Relaxed structures: InP0.6875Sb0.3125/GaAs0.6875Sb0.3125 on InP(001)

Each layer is strained to the substrate's lattice, and an alloy is one quasirandom cell.

A superlattice of the two layers (As18Ga24In24P18Sb12), relaxed in r2SCAN:
96
Lattice="8.3226 0 0 0 8.3226 0 0 0 36.0128" pbc="T T T"
In 0.112 8.321 0.727
In 4.038 8.304 0.709
In 4.145 4.18 0.93
In 0.019 4.168 0.957
P 2.084 8.313 2.332
P 6.233 4.176 2.438
Sb 6.23 8.308 2.371
P 2.091 4.177 2.453
In 2.083 2.041 3.87
In 2.094 6.288 3.91
In 6.232 2.184 4.027
In 6.225 6.138 4.069
P 0.045 2.065 5.426
P 4.109 2.064 5.442
P 0.047 6.264 5.455
P 4.111 6.263 5.515
In 4.023 4.128 6.926
In 0.114 4.156 6.876
In 0.011 0.012 6.982
In 4.155 0.042 7.031
P 2.059 0.034 8.529
P 6.27 0.073 8.515
P 2.045 4.113 8.503
Sb 6.253 4.139 8.558
In 2.07 6.21 9.926
In 1.989 2.1 10.086
In 6.225 6.425 10.099
In 6.392 1.951 10.264
P 0.084 2.091 11.82
Sb 4.13 2.074 11.841
Sb 0.047 6.235 11.803
Sb 4.091 6.218 11.82
In 0.172 0.126 13.43
In 8.316 4.043 13.513
In 3.953 8.302 13.598
In 4.198 4.149 13.669
Sb 6.271 0.007 15.082
P 2.054 4.135 15.062
P 6.294 4.124 15.126
P 2.011 0.021 15.196
In 2.075 2.132 16.645
In 2.04 6.187 16.601
In 6.279 6.118 16.728
In 6.241 2.176 16.773
P 4.12 6.189 18.137
P 0.038 2.125 18.218
P 4.118 2.123 18.199
P 0.04 6.19 18.208
Ga 0.082 8.319 19.409
Ga 4.077 8.303 19.375
Ga 0.033 4.159 19.542
Ga 4.124 4.171 19.509
As 2.091 8.309 20.842
As 2.089 4.166 20.937
As 6.23 4.166 20.894
Sb 6.23 8.31 20.876
Ga 2.087 2.051 22.256
Ga 6.233 2.163 22.343
Ga 2.09 6.264 22.282
Ga 6.232 6.15 22.368
As 0.027 2.075 23.67
As 4.132 2.077 23.688
As 0.028 6.243 23.686
As 4.133 6.241 23.733
Ga 0.098 4.156 25.028
Ga 0.006 0.002 25.083
Ga 4.156 0.024 25.119
Ga 4.058 4.135 25.072
As 2.062 0.017 26.5
As 6.264 0.027 26.5
As 2.057 4.138 26.502
Sb 6.26 4.147 26.523
Ga 2.074 6.231 27.842
Ga 2.003 2.086 27.934
Ga 6.246 6.358 27.947
Ga 6.344 1.979 28.032
As 0.042 2.068 29.472
Sb 4.141 2.063 29.478
Sb 0.033 6.257 29.472
Sb 4.127 6.254 29.472
Ga 0.121 0.096 30.965
Ga 8.318 4.071 30.97
Ga 4.028 0 31.058
Ga 4.174 4.155 31.052
Sb 6.258 0.017 32.448
As 2.065 4.14 32.376
As 6.261 4.136 32.432
As 2.052 0.022 32.507
Ga 2.079 2.143 33.848
Ga 2.053 6.18 33.809
Ga 6.234 2.175 33.942
Ga 6.267 6.142 33.896
As 0.032 6.169 35.25
As 4.128 6.17 35.197
As 0.029 2.157 35.263
As 4.124 2.151 35.258
